Relaxed point defects in InGaN2 (Pna21)

Each is one defect in a periodic cell, named by the atoms that it adds and removes. Nearby atoms may have rearranged, and its site needn't be the most stable one. Unless it was free, the lattice is the bulk crystal's, which may come from another functional.

One interstitial N atom (Ga16In16N33, charge -2, atomic moments summing to 0.8 μB), loosely relaxed in r2SCAN:
65
Lattice="-5.8017 -6.7409 5.4457 5.8017 -6.7409 5.4457 -5.8017 6.7409 5.4457" pbc="T T T"
N -2.247 2.388 2.131
In -0.646 -1.043 2.803
N -0.425 -4.119 4.701
N -3.241 0.711 4.673
N -3.495 -2.442 4.899
N -0.624 -1.055 5.004
In -5.266 -5.903 5.259
In 3.445 -4.198 5.411
In -5.253 0.798 5.45
In -2.347 2.53 5.406
In 0.535 -5.869 5.471
Ga -5.364 -2.582 5.494
Ga 0.456 -2.569 5.486
Ga -2.476 -0.887 5.489
Ga -5.308 4.227 5.455
In -2.486 -4.279 5.556
N -4.519 -4.772 6.805
N 3.23 -7.535 7.37
N -2.536 -7.437 7.372
N 0.499 -2.631 7.433
N -5.51 -2.47 7.443
N -2.544 -0.748 7.431
N -5.411 4.058 7.395
N 0.648 -5.787 7.63
N -5.215 0.977 7.614
N -2.358 2.425 7.57
N -2.124 -4.274 7.72
In -3.415 -9.242 8.146
In -0.528 -7.54 8.147
Ga -3.398 -5.828 8.128
Ga -6.114 -4.265 8.104
In -3.463 -2.604 8.109
In -0.5 -0.843 8.077
In 2.328 -9.319 8.188
Ga 2.52 -5.913 8.165
Ga -0.315 -4.193 8.23
In -6.35 -0.742 8.216
Ga -3.349 0.848 8.174
Ga -6.264 2.508 8.192
N -5.379 -6.079 8.431
N -0.422 -10.813 9.996
N -9.02 0.686 9.972
N -3.158 -5.975 10.132
N -6.176 -4.009 10.115
N -3.27 0.739 10.123
N -0.278 -4.108 10.168
N -3.477 -9.158 10.313
N -0.543 -7.71 10.303
N -9.245 -2.417 10.324
N -3.464 -2.417 10.294
N -0.562 -0.96 10.297
N -6.353 -0.894 10.372
In -5.267 -5.921 10.684
In -2.322 -4.174 10.837
Ga -2.415 -7.58 10.866
Ga -5.335 -2.485 10.879
Ga -2.449 -0.86 10.866
Ga -8.242 -0.83 10.872
N -2.51 -7.467 12.798
N -5.443 -2.603 12.818
N -5.239 -5.776 12.943
N -2.318 -4.296 13.012
Ga -3.355 -5.885 13.507
Ga -6.275 -4.206 13.521
In -3.303 -9.282 13.599

One interstitial Ga atom (Ga17In16N32, charge +3), loosely relaxed in r2SCAN:
65
Lattice="-5.8017 -6.7409 5.4457 5.8017 -6.7409 5.4457 -5.8017 6.7409 5.4457" pbc="T T T"
In -0.508 -0.86 2.72
N -3.342 0.835 4.644
N -0.361 -4.11 4.701
N -0.605 -1.009 4.941
N -3.37 -2.441 4.979
In -2.434 -4.446 5.175
Ga 0.611 -2.546 5.334
Ga -2.532 -0.675 5.312
In 0.543 -5.942 5.433
In 3.468 -4.222 5.411
In -5.312 -5.907 5.526
Ga -5.326 -2.528 5.48
In -5.318 0.845 5.473
In -2.369 2.562 5.451
Ga -5.353 4.205 5.474
Ga -1.592 -2.483 6.606
N -2.517 -7.433 7.378
N -5.491 -2.637 7.411
N 0.242 -2.598 7.36
N -2.461 -0.857 7.383
N -5.405 4.092 7.418
N 3.283 -7.468 7.454
N -2.284 -4.171 7.505
N 0.576 -5.799 7.592
N 3.441 -4.306 7.576
N -5.206 0.914 7.632
N -2.306 2.383 7.613
N -5.236 -5.777 7.672
N -8.111 2.402 7.69
In -3.38 -9.275 8.107
Ga 2.438 -5.869 8.141
In 2.383 -9.272 8.174
In -0.519 -7.567 8.177
Ga -3.35 -5.869 8.158
Ga -6.308 -4.214 8.194
In -6.38 -0.831 8.166
Ga -3.342 0.837 8.186
Ga -6.207 2.51 8.175
Ga -0.401 -4.297 8.251
In -0.436 -0.662 8.331
In -3.639 -2.54 8.366
N -0.319 -10.852 10.13
N -3.244 -5.987 10.097
N -6.181 -4.102 10.133
N -9.185 0.585 10.054
N -3.25 0.706 10.12
N -0.403 -4.103 10.154
N -3.39 -9.166 10.273
N -0.531 -7.698 10.339
N -9.304 -2.446 10.313
N -6.391 -0.958 10.331
N -0.585 -0.956 10.414
N -3.497 -2.429 10.451
In -5.271 -5.906 10.849
Ga -2.409 -7.584 10.861
Ga -8.26 -0.899 10.886
In -2.386 -4.21 10.956
Ga -5.391 -2.524 10.955
Ga -2.457 -0.853 10.956
N -2.563 -7.497 12.798
N -5.426 -2.619 12.891
N -5.216 -5.743 12.999
In -3.429 -9.277 13.598
Ga -3.375 -5.928 13.556
Ga -6.235 -4.201 13.63

One interstitial Ga atom (Ga17In16N32, charge +1), loosely relaxed in r2SCAN:
65
Lattice="-5.8017 -6.7409 5.4457 5.8017 -6.7409 5.4457 -5.8017 6.7409 5.4457" pbc="T T T"
N -2.296 2.395 2.176
In -0.765 -0.917 3.012
N -3.28 0.722 4.641
N -0.346 -4.068 4.662
N -3.478 -2.442 4.87
N -0.605 -0.976 5.124
In 0.529 -5.874 5.426
In -2.36 -4.198 5.434
Ga -5.337 -2.561 5.446
In -5.275 0.829 5.442
In -2.417 2.527 5.421
Ga -5.36 4.28 5.364
In 3.46 -4.215 5.467
Ga 0.515 -2.556 5.473
Ga -2.547 -0.854 5.483
Ga -4.594 -7.029 6.853
N 3.247 -7.48 7.366
N -2.614 -7.405 7.393
N -5.423 -2.697 7.395
N 0.472 -2.688 7.39
N -2.637 -0.724 7.389
N -5.408 4.253 7.397
N 0.559 -5.796 7.592
N -2.275 -4.27 7.627
N -5.229 0.993 7.605
N -2.345 2.406 7.575
N -8.079 2.511 7.596
In -0.575 -0.908 7.893
Ga 2.43 -5.891 8.145
In -3.379 -9.332 8.204
In 2.322 -9.278 8.151
In -0.522 -7.553 8.174
Ga -6.246 -4.241 8.247
Ga -0.392 -4.202 8.187
In -3.436 -2.528 8.193
In -6.266 -0.841 8.155
Ga -3.366 0.863 8.193
Ga -6.227 2.569 8.173
N -5.175 -5.891 8.318
Ga -3.162 -5.753 8.45
N -0.402 -10.806 10.038
N -0.704 -1.071 10.048
N -8.912 0.78 9.97
N -0.305 -4.101 10.127
N -3.274 0.764 10.13
N -6.218 -4.046 10.191
N -3.432 -9.148 10.332
N -0.529 -7.712 10.33
N -3.107 -5.952 10.327
N -9.253 -2.39 10.343
N -3.504 -2.411 10.342
N -6.331 -0.919 10.319
In -5.227 -5.864 10.791
Ga -8.188 -0.814 10.795
Ga -2.449 -0.839 10.84
Ga -2.374 -7.618 10.935
In -2.285 -4.078 10.921
Ga -5.361 -2.491 10.901
N -2.456 -7.513 12.849
N -5.465 -2.588 12.831
N -5.197 -5.787 13.09
Ga -3.225 -5.869 13.487
Ga -6.283 -4.177 13.526
In -3.365 -9.277 13.627
In -5.301 -5.964 15.64

One interstitial Ga atom (Ga17In16N32, charge +2, atomic moments summing to 0.8 μB), loosely relaxed in r2SCAN:
65
Lattice="-5.8017 -6.7409 5.4457 5.8017 -6.7409 5.4457 -5.8017 6.7409 5.4457" pbc="T T T"
N -2.314 2.408 2.196
In -0.753 -0.803 2.92
N -0.348 -4.058 4.671
N -3.277 0.736 4.668
N -3.48 -2.407 4.876
N -0.586 -0.926 5.005
In -5.304 -5.809 5.179
Ga -5.387 4.187 5.304
In 0.541 -5.871 5.419
In -2.355 -4.158 5.436
Ga -5.344 -2.494 5.445
In -5.267 0.842 5.445
In -2.372 2.537 5.402
In 3.435 -4.222 5.506
Ga 0.469 -2.508 5.485
Ga -2.497 -0.838 5.49
Ga -4.435 -7.554 6.805
N -2.577 -7.483 7.409
N 3.208 -7.464 7.384
N -5.419 -2.652 7.386
N 0.406 -2.629 7.417
N -2.551 -0.736 7.41
N -5.353 4.24 7.411
N -5.186 -5.862 7.643
N 0.551 -5.78 7.587
N -2.299 -4.279 7.607
N -5.206 1.005 7.606
N -2.292 2.371 7.565
N -8.085 2.481 7.605
In -6.27 -0.816 8.126
In -0.531 -0.831 8.1
In 2.337 -9.28 8.159
In -0.496 -7.563 8.168
Ga 2.409 -5.876 8.176
Ga -6.247 -4.209 8.182
Ga -0.431 -4.203 8.155
In -3.428 -2.523 8.177
Ga -3.34 0.838 8.178
Ga -6.233 2.555 8.186
In -3.306 -9.447 8.33
Ga -3.263 -5.769 8.294
N -0.414 -10.769 10.077
N -6.158 -4.104 10.118
N -0.377 -4.125 10.104
N -8.999 0.789 10.083
N -3.264 0.762 10.121
N -3.246 -5.978 10.183
N -0.565 -7.669 10.326
N -9.253 -2.404 10.321
N -3.475 -2.41 10.334
N -6.317 -0.931 10.298
N -0.618 -0.949 10.265
N -3.449 -9.151 10.41
Ga -8.145 -0.819 10.773
Ga -2.417 -7.569 10.92
In -5.257 -5.874 10.922
In -2.365 -4.16 10.907
Ga -5.337 -2.516 10.879
Ga -2.466 -0.833 10.88
N -5.453 -2.613 12.819
N -2.482 -7.456 12.853
N -5.187 -5.772 13.091
In -3.388 -9.253 13.59
Ga -3.283 -5.86 13.586
Ga -6.242 -4.199 13.573

One interstitial In atom (Ga16In17N32, charge +3), loosely relaxed in r2SCAN:
65
Lattice="-5.8017 -6.7409 5.4457 5.8017 -6.7409 5.4457 -5.8017 6.7409 5.4457" pbc="T T T"
N -2.309 2.418 2.224
In -0.701 -0.842 2.987
N -0.37 -4.081 4.693
N -3.267 0.72 4.671
N -3.48 -2.433 4.89
N -0.59 -0.943 5.092
Ga -5.4 4.036 5.35
In 0.592 -5.869 5.419
In -2.369 2.523 5.385
In -2.379 -4.201 5.467
In 3.4 -4.17 5.527
Ga -5.342 -2.466 5.46
Ga 0.464 -2.539 5.506
Ga -2.507 -0.855 5.507
In -5.246 0.822 5.47
In -4.544 -7.316 6.429
N -2.554 -7.477 7.397
N 3.266 -7.473 7.413
N -5.41 -2.666 7.389
N 0.423 -2.676 7.443
N -2.575 -0.743 7.436
N -5.401 4.215 7.387
N -2.353 2.41 7.532
N 0.581 -5.794 7.578
N -2.306 -4.315 7.626
N -5.197 1.005 7.627
N -8.101 2.451 7.662
N -5.194 -5.873 7.824
In -0.56 -0.914 8.032
In -6.254 -0.823 8.1
In 2.353 -9.267 8.173
In -0.491 -7.537 8.196
Ga 2.434 -5.891 8.176
Ga -0.436 -4.251 8.151
Ga -6.226 -4.236 8.177
In -3.422 -2.555 8.19
Ga -3.329 0.857 8.196
Ga -6.229 2.553 8.201
In -3.372 -9.368 8.272
Ga -3.267 -5.807 8.353
In 0.36 -12.39 10.04
N -0.527 -10.587 9.986
N -0.409 -4.198 10.095
N -6.142 -4.08 10.137
N -3.192 0.762 10.137
N -9.091 0.69 10.175
N -3.252 -5.989 10.251
N -3.401 -2.405 10.345
N -6.238 -0.921 10.255
N -0.491 -0.937 10.318
N -3.485 -9.137 10.382
N -0.572 -7.648 10.351
N -9.272 -2.37 10.382
Ga -8.005 -0.878 10.823
Ga -2.428 -7.59 10.936
In -5.271 -5.875 10.922
Ga -5.273 -2.497 10.858
Ga -2.404 -0.827 10.922
In -2.371 -4.183 10.951
N -5.418 -2.549 12.784
N -2.487 -7.485 12.877
N -5.23 -5.747 13.181
Ga -6.331 -4.059 13.455
In -3.387 -9.264 13.633
Ga -3.255 -5.897 13.593

One interstitial In atom (Ga16In17N32, charge +1), loosely relaxed in r2SCAN:
65
Lattice="-5.8017 -6.7409 5.4457 5.8017 -6.7409 5.4457 -5.8017 6.7409 5.4457" pbc="T T T"
N -2.291 2.393 2.183
In -0.783 -0.942 3.073
N -3.277 0.712 4.645
N -0.346 -4.074 4.667
N -3.48 -2.455 4.875
N -0.613 -0.989 5.174
Ga -5.373 4.244 5.334
In 0.543 -5.873 5.428
In -2.36 -4.213 5.442
Ga -5.34 -2.56 5.447
In -2.437 2.527 5.421
In 3.465 -4.212 5.476
Ga 0.523 -2.57 5.48
Ga -2.564 -0.864 5.498
In -5.268 0.827 5.455
In -4.69 -6.951 6.726
N 3.259 -7.488 7.375
N -2.561 -7.411 7.41
N -5.422 -2.711 7.396
N 0.477 -2.708 7.392
N -2.657 -0.73 7.398
N -5.42 4.234 7.394
N 0.578 -5.798 7.591
N -2.277 -4.285 7.635
N -5.226 0.989 7.612
N -2.367 2.409 7.566
N -8.071 2.507 7.596
In -0.594 -0.94 7.857
Ga 2.442 -5.898 8.149
In -6.252 -0.849 8.145
In -3.385 -9.318 8.204
In 2.331 -9.287 8.156
In -0.504 -7.545 8.192
Ga -0.391 -4.221 8.18
In -3.438 -2.545 8.197
Ga -3.366 0.862 8.202
Ga -6.223 2.56 8.178
Ga -6.253 -4.228 8.285
N -5.198 -5.865 8.468
Ga -3.152 -5.768 8.483
N -0.441 -10.738 9.982
N -0.7 -1.081 10.023
N -8.899 0.772 9.961
N -0.31 -4.123 10.117
N -3.259 0.761 10.137
N -6.241 -4.012 10.23
N -3.434 -9.149 10.335
N -0.519 -7.704 10.345
N -9.259 -2.385 10.342
N -3.498 -2.414 10.343
N -6.315 -0.908 10.304
N -3.092 -5.957 10.354
In -5.229 -5.849 10.791
Ga -8.156 -0.821 10.792
Ga -2.433 -0.846 10.842
Ga -2.366 -7.626 10.939
In -2.284 -4.081 10.924
Ga -5.352 -2.472 10.902
N -5.442 -2.561 12.822
N -2.449 -7.527 12.85
N -5.203 -5.773 13.102
Ga -3.19 -5.877 13.477
Ga -6.314 -4.118 13.471
In -3.365 -9.283 13.629
In -5.336 -5.888 15.439

One interstitial In atom (Ga16In17N32, charge +2, atomic moments summing to 0.8 μB), loosely relaxed in r2SCAN:
65
Lattice="-5.8017 -6.7409 5.4457 5.8017 -6.7409 5.4457 -5.8017 6.7409 5.4457" pbc="T T T"
N -2.302 2.402 2.195
In -0.767 -0.921 3.062
N -0.35 -4.07 4.675
N -3.271 0.712 4.656
N -3.477 -2.444 4.883
N -0.602 -0.969 5.164
Ga -5.366 4.142 5.331
In 0.56 -5.872 5.426
Ga -5.34 -2.516 5.449
In -2.403 2.519 5.405
In -2.359 -4.201 5.452
In 3.441 -4.194 5.492
Ga 0.506 -2.557 5.5
Ga -2.545 -0.859 5.515
In -5.258 0.825 5.457
In -4.674 -7.117 6.606
N 3.261 -7.485 7.392
N -2.573 -7.445 7.397
N -5.419 -2.691 7.389
N 0.454 -2.693 7.424
N -2.62 -0.741 7.429
N -5.405 4.238 7.388
N -2.363 2.404 7.549
N 0.577 -5.798 7.587
N -2.29 -4.304 7.628
N -5.21 0.999 7.615
N -8.08 2.487 7.629
In -0.57 -0.918 7.923
In -6.249 -0.835 8.126
In -3.375 -9.342 8.235
In 2.332 -9.278 8.165
In -0.505 -7.542 8.191
N -5.207 -5.884 8.247
Ga 2.439 -5.897 8.159
Ga -6.247 -4.229 8.235
Ga -0.413 -4.235 8.169
In -3.434 -2.558 8.194
Ga -3.35 0.858 8.206
Ga -6.219 2.56 8.186
Ga -3.202 -5.797 8.42
N -0.482 -10.658 9.97
N -0.355 -4.155 10.109
N -8.971 0.741 10.057
N -3.234 0.761 10.142
N -6.195 -4.04 10.188
N -0.597 -1.009 10.175
N -0.544 -7.677 10.346
N -3.158 -5.969 10.31
N -3.454 -2.409 10.342
N -6.289 -0.913 10.283
N -3.453 -9.143 10.356
N -9.256 -2.389 10.358
In -5.244 -5.864 10.801
Ga -8.101 -0.854 10.81
Ga -2.393 -7.61 10.941
In -2.322 -4.125 10.941
Ga -5.317 -2.479 10.878
Ga -2.424 -0.837 10.88
N -5.435 -2.55 12.8
N -2.462 -7.508 12.865
N -5.209 -5.756 13.119
Ga -6.322 -4.092 13.448
Ga -3.217 -5.883 13.518
In -3.369 -9.276 13.631
In -5.368 -5.757 15.422

N in place of one Ga atom (Ga15In16N33, charge +2), loosely relaxed in r2SCAN:
64
Lattice="-5.8017 -6.7409 5.4457 5.8017 -6.7409 5.4457 -5.8017 6.7409 5.4457" pbc="T T T"
In -0.546 -0.849 2.728
N -0.45 -4.092 4.701
N -3.271 0.764 4.678
N -0.66 -0.971 4.91
N -3.893 -2.437 5.004
In 0.507 -5.894 5.442
In -2.322 2.548 5.449
In -5.248 -5.887 5.465
In -2.451 -4.225 5.462
In 3.441 -4.14 5.452
N -5.363 -2.54 5.451
Ga 0.408 -2.529 5.477
Ga -2.532 -0.796 5.506
In -5.244 0.823 5.466
Ga -5.355 4.215 5.466
N -5.426 -2.637 7.003
N -2.475 -7.482 7.416
N 3.248 -7.495 7.423
N 0.368 -2.631 7.428
N -2.55 -0.717 7.427
N -5.438 4.106 7.413
N -5.206 -5.819 7.621
N 0.559 -5.803 7.636
N -2.343 -4.319 7.615
N 3.474 -4.315 7.6
N -5.217 0.971 7.624
N -2.277 2.438 7.662
In -3.434 -9.268 8.145
Ga -6.255 -4.258 8.076
In -3.432 -2.537 8.099
In -6.304 -0.831 8.086
In 2.326 -9.274 8.185
In -0.482 -7.613 8.189
Ga -3.322 -5.915 8.188
Ga 2.447 -5.887 8.169
Ga -0.462 -4.219 8.186
In -0.532 -0.823 8.173
Ga -3.34 0.879 8.208
Ga -6.272 2.536 8.189
N -6.123 -4.083 10.031
N -3.204 -6.065 10.147
N -0.384 -4.136 10.144
N -9.082 0.716 10.124
N -3.245 0.788 10.159
N -0.203 -10.517 10.281
N -3.517 -9.172 10.319
N -3.473 -2.405 10.268
N -6.356 -0.953 10.257
N -0.573 -0.913 10.349
N -9.267 -2.433 10.37
N -0.367 -8.017 10.456
Ga -5.33 -2.503 10.849
Ga -2.461 -7.683 10.944
In -5.273 -5.915 10.875
In -2.393 -4.192 10.897
Ga -8.224 -0.859 10.894
Ga -2.458 -0.837 10.901
N -5.418 -2.616 12.785
N -2.522 -7.491 12.86
N -5.234 -5.76 13.09
N -2.353 -4.296 13.086
In -3.436 -9.285 13.649
Ga -3.345 -5.897 13.624
Ga -6.202 -4.141 13.616

N in place of one Ga atom (Ga15In16N33, charge -2), loosely relaxed in r2SCAN:
64
Lattice="-5.8017 -6.7409 5.4457 5.8017 -6.7409 5.4457 -5.8017 6.7409 5.4457" pbc="T T T"
N -2.354 2.409 2.245
In -0.522 -0.842 2.743
N -0.318 -4.156 4.685
N -3.274 0.683 4.693
N -3.019 -2.449 4.795
N -0.44 -0.909 4.921
In 0.567 -5.92 5.438
Ga -2.34 -0.869 5.45
In -5.278 0.715 5.443
In -2.428 2.515 5.433
In -5.454 -5.7 5.487
In -2.35 -4.258 5.458
In 3.641 -4.3 5.474
Ga 0.453 -2.558 5.478
Ga -5.357 4.191 5.485
N -2.602 -7.502 7.407
N 3.288 -7.472 7.386
N 0.347 -2.628 7.432
N -2.486 -0.723 7.397
N -5.43 4.081 7.437
N 0.581 -5.782 7.619
N -2.313 -4.359 7.638
N -5.493 -2.648 7.628
N -5.227 0.922 7.599
N -2.342 2.429 7.609
N -5.227 -5.799 7.693
In -0.561 -7.556 8.003
In -3.472 -2.543 8.038
In -3.439 -9.306 8.245
In 2.396 -9.272 8.22
Ga -3.37 -5.901 8.208
Ga 2.456 -5.917 8.189
Ga -0.454 -4.221 8.209
In -6.352 -0.857 8.175
In -0.521 -0.813 8.234
Ga -3.344 0.824 8.18
Ga -6.259 2.493 8.188
Ga -6.264 -4.223 8.253
N -0.203 -10.018 9.85
N -3.272 0.692 10.115
N -0.697 -7.74 10.186
N -3.246 -6.021 10.16
N -0.343 -4.17 10.161
N -6.209 -4.13 10.217
N -9.195 0.744 10.17
N -9.302 -2.435 10.343
N -3.453 -2.441 10.275
N -3.454 -9.273 10.411
N 0.158 -8.912 10.387
N -0.557 -0.991 10.375
N -6.441 -0.911 10.373
Ga -5.336 -2.497 10.796
Ga -2.535 -7.645 10.925
In -5.24 -5.876 10.942
In -2.366 -4.196 10.886
Ga -2.437 -0.883 10.885
Ga -8.342 -0.836 10.904
N -5.359 -2.555 12.73
N -2.584 -7.467 12.868
N -2.325 -4.349 13.049
N -5.264 -5.713 13.141
Ga -6.262 -4.071 13.484
In -3.438 -9.299 13.613
Ga -3.379 -5.869 13.669

N in place of one Ga atom (Ga15In16N33, charge +1, atomic moments summing to 0.7 μB), loosely relaxed in r2SCAN:
64
Lattice="-5.8017 -6.7409 5.4457 5.8017 -6.7409 5.4457 -5.8017 6.7409 5.4457" pbc="T T T"
In -0.544 -0.846 2.731
N -0.433 -4.096 4.697
N -3.278 0.755 4.681
N -0.656 -0.971 4.909
N -3.891 -2.442 5.009
In 0.51 -5.898 5.441
In -2.329 2.544 5.447
In -5.258 -5.88 5.457
In -2.444 -4.208 5.452
In 3.443 -4.151 5.453
N -5.369 -2.547 5.461
Ga 0.413 -2.529 5.473
Ga -2.534 -0.816 5.498
In -5.266 0.816 5.455
Ga -5.353 4.218 5.466
N -5.429 -2.641 7.014
N -2.48 -7.483 7.411
N 3.251 -7.49 7.418
N 0.37 -2.63 7.422
N -2.549 -0.718 7.423
N -5.435 4.107 7.413
N -5.205 -5.816 7.617
N 0.563 -5.799 7.63
N -2.339 -4.322 7.61
N 3.472 -4.317 7.604
N -5.214 0.972 7.617
N -2.279 2.438 7.658
Ga -6.255 -4.256 8.081
In -3.429 -2.54 8.1
In -6.305 -0.829 8.087
In -3.432 -9.267 8.151
In 2.336 -9.274 8.2
In -0.488 -7.604 8.205
Ga -3.323 -5.914 8.186
Ga 2.446 -5.89 8.173
Ga -0.46 -4.217 8.186
In -0.53 -0.82 8.171
Ga -3.34 0.876 8.206
Ga -6.268 2.534 8.188
N -6.129 -4.08 10.035
N -3.208 -6.063 10.143
N -0.382 -4.12 10.14
N -9.08 0.721 10.126
N -3.247 0.78 10.154
N -0.211 -10.523 10.288
N -3.51 -9.172 10.323
N -3.475 -2.407 10.27
N -6.359 -0.955 10.259
N -0.573 -0.92 10.345
N -9.269 -2.431 10.366
N -0.378 -8.012 10.46
Ga -2.448 -7.673 10.937
In -5.273 -5.914 10.875
In -2.391 -4.197 10.892
Ga -5.333 -2.503 10.855
Ga -8.227 -0.856 10.894
Ga -2.456 -0.839 10.9
N -5.416 -2.612 12.796
N -2.525 -7.49 12.859
N -5.233 -5.755 13.092
N -2.347 -4.301 13.078
In -3.434 -9.283 13.647
Ga -3.344 -5.896 13.625
Ga -6.204 -4.14 13.629

N in place of one Ga atom (Ga15In16N33, charge -1, atomic moments summing to 0.7 μB), loosely relaxed in r2SCAN:
64
Lattice="-5.8017 -6.7409 5.4457 5.8017 -6.7409 5.4457 -5.8017 6.7409 5.4457" pbc="T T T"
N -2.344 2.42 2.206
In -0.526 -0.809 2.724
N -0.293 -4.144 4.666
N -3.285 0.708 4.685
N -3.059 -2.429 4.815
N -0.466 -0.868 4.899
In 0.563 -5.921 5.447
In -5.294 -5.694 5.45
Ga -2.354 -0.844 5.444
In -5.29 0.655 5.43
In -2.421 2.524 5.443
In -2.305 -4.218 5.457
In 3.377 -4.173 5.492
Ga 0.408 -2.515 5.456
Ga -5.344 4.231 5.471
N -2.577 -7.48 7.404
N 3.284 -7.459 7.385
N 0.353 -2.628 7.418
N -2.484 -0.705 7.398
N -5.446 4.112 7.411
N -5.233 -5.756 7.616
N 0.574 -5.799 7.631
N -2.302 -4.335 7.633
N -5.472 -2.628 7.632
N -5.227 0.924 7.588
N -2.351 2.444 7.606
In -3.457 -2.525 8.047
In -0.543 -7.596 8.05
In -3.455 -9.277 8.194
In 2.405 -9.267 8.226
Ga -3.355 -5.877 8.183
Ga 2.453 -5.91 8.187
Ga -6.255 -4.191 8.247
Ga -0.444 -4.221 8.207
In -6.339 -0.851 8.188
In -0.515 -0.813 8.207
Ga -3.344 0.844 8.165
Ga -6.25 2.506 8.165
N -0.499 -10.445 10.069
N -3.217 -6.011 10.134
N -3.23 0.748 10.119
N -9.104 0.765 10.138
N -0.675 -8.007 10.223
N -0.323 -4.159 10.157
N -6.199 -4.131 10.208
N -9.282 -2.412 10.34
N -3.437 -2.408 10.291
N -3.542 -9.177 10.353
N -6.402 -0.922 10.388
N -0.528 -0.87 10.373
N 0.082 -9.208 10.469
Ga -5.321 -2.512 10.84
Ga -2.52 -7.643 10.912
In -5.217 -5.868 10.946
In -2.35 -4.176 10.876
Ga -8.293 -0.828 10.905
Ga -2.426 -0.848 10.893
N -5.371 -2.612 12.791
N -2.559 -7.467 12.853
N -2.313 -4.331 13.034
N -5.24 -5.735 13.139
Ga -6.274 -4.126 13.547
In -3.44 -9.273 13.625
Ga -3.344 -5.862 13.636

N in place of one In atom (Ga16In15N33, charge +2), loosely relaxed in r2SCAN:
64
Lattice="-5.8017 -6.7409 5.4457 5.8017 -6.7409 5.4457 -5.8017 6.7409 5.4457" pbc="T T T"
In -0.511 -0.855 2.442
N -0.382 -4.139 4.678
N -0.531 -0.963 4.703
N -3.273 0.759 4.703
N -3.462 -2.375 4.868
N -3.8 -5.799 4.951
Ga 0.466 -2.531 5.429
Ga -2.384 -0.81 5.419
In -5.286 0.794 5.442
Ga -5.396 4.165 5.431
In 0.526 -5.924 5.465
In 3.494 -4.34 5.464
In -2.332 -4.072 5.472
Ga -5.262 -2.448 5.534
In -2.375 2.551 5.461
N -4.913 -5.307 5.61
N -5.077 -5.535 6.959
N -2.556 -7.507 7.441
N 3.247 -7.446 7.391
N -5.404 -2.557 7.44
N 0.352 -2.626 7.384
N -2.47 -0.73 7.375
N -5.382 4.046 7.394
N 0.572 -5.81 7.629
N -2.315 -4.278 7.601
N 3.48 -4.324 7.601
N -5.22 0.938 7.606
N -8.158 2.407 7.662
N -2.267 2.414 7.692
In 2.385 -9.248 8.146
Ga -3.267 -5.87 8.099
Ga -6.279 -4.123 8.099
In -3.421 -9.318 8.229
In -0.527 -7.595 8.161
Ga 2.448 -5.886 8.203
Ga -0.433 -4.22 8.182
In -3.391 -2.485 8.205
In -6.363 -0.786 8.209
Ga -3.34 0.823 8.159
Ga -6.256 2.499 8.174
In -0.516 -0.853 8.321
N -3.317 -6.031 10.048
N -6.179 -4.143 10.049
N -0.417 -4.185 10.132
N -3.285 0.7 10.105
N -0.599 -7.775 10.334
N -9.315 -2.43 10.305
N 0.023 -11.2 10.391
N -3.406 -9.248 10.395
N -3.558 -2.439 10.364
N -0.635 -1.056 10.425
N -6.512 -0.912 10.381
In -5.31 -5.951 10.848
Ga -2.475 -7.6 10.91
In -2.424 -4.225 10.886
Ga -5.424 -2.54 10.898
Ga -2.466 -0.889 10.884
Ga -8.403 -0.88 10.982
N -2.567 -7.424 12.9
N -5.443 -2.678 12.883
N -5.261 -5.856 13.001
In -3.444 -9.279 13.573
Ga -3.463 -5.85 13.61
Ga -6.178 -4.31 13.608

N in place of one In atom (Ga16In15N33, charge -2), loosely relaxed in r2SCAN:
64
Lattice="-5.8017 -6.7409 5.4457 5.8017 -6.7409 5.4457 -5.8017 6.7409 5.4457" pbc="T T T"
In -0.487 -0.806 2.566
N -0.383 -4.112 4.682
N -3.248 0.752 4.697
N -0.553 -1.022 4.814
N -3.422 -2.374 4.906
N -5.108 -5.643 4.996
In 3.657 -4.32 5.414
In -5.265 0.727 5.449
Ga -5.394 4.166 5.436
In 0.529 -5.876 5.459
In -2.408 -4.202 5.461
Ga -5.259 -2.61 5.476
Ga 0.468 -2.536 5.464
Ga -2.37 -0.826 5.459
In -2.451 2.592 5.499
N 3.26 -7.466 7.396
N -2.582 -7.436 7.402
N -5.409 -2.631 7.42
N 0.38 -2.626 7.411
N -2.482 -0.7 7.402
N -5.396 4.073 7.395
N 0.588 -5.79 7.623
N -2.313 -4.291 7.64
N 3.504 -4.323 7.584
N -5.213 0.937 7.621
N -2.302 2.448 7.685
In -3.425 -9.254 8.224
In 2.385 -9.248 8.189
In -0.561 -7.551 8.162
Ga -3.341 -5.852 8.233
Ga 2.474 -5.884 8.187
N -5.227 -5.767 8.169
Ga -6.254 -4.188 8.235
Ga -0.434 -4.206 8.203
In -3.387 -2.489 8.193
In -6.319 -0.835 8.207
Ga -3.332 0.849 8.186
Ga -6.246 2.52 8.179
In -0.466 -0.772 8.269
N 0.041 -11.144 10.069
N -0.338 -4.231 10.148
N -3.27 0.734 10.133
N -9.544 0.958 10.067
N -3.145 -6.014 10.188
N -6.299 -4.005 10.188
N -0.551 -7.826 10.332
N -9.333 -2.366 10.31
N -0.81 -1.313 10.252
N -3.389 -9.245 10.398
N -3.628 -2.418 10.355
N -6.53 -0.836 10.372
In -5.285 -5.904 10.612
Ga -2.413 -7.619 10.945
In -2.363 -4.14 10.873
Ga -5.477 -2.461 10.933
Ga -2.505 -0.892 10.892
Ga -8.474 -0.713 10.897
N -5.24 -5.813 12.834
N -2.517 -7.454 12.9
N -5.437 -2.6 12.882
N -2.322 -4.289 13.054
Ga -3.429 -5.839 13.503
Ga -6.173 -4.273 13.525
In -3.415 -9.29 13.579
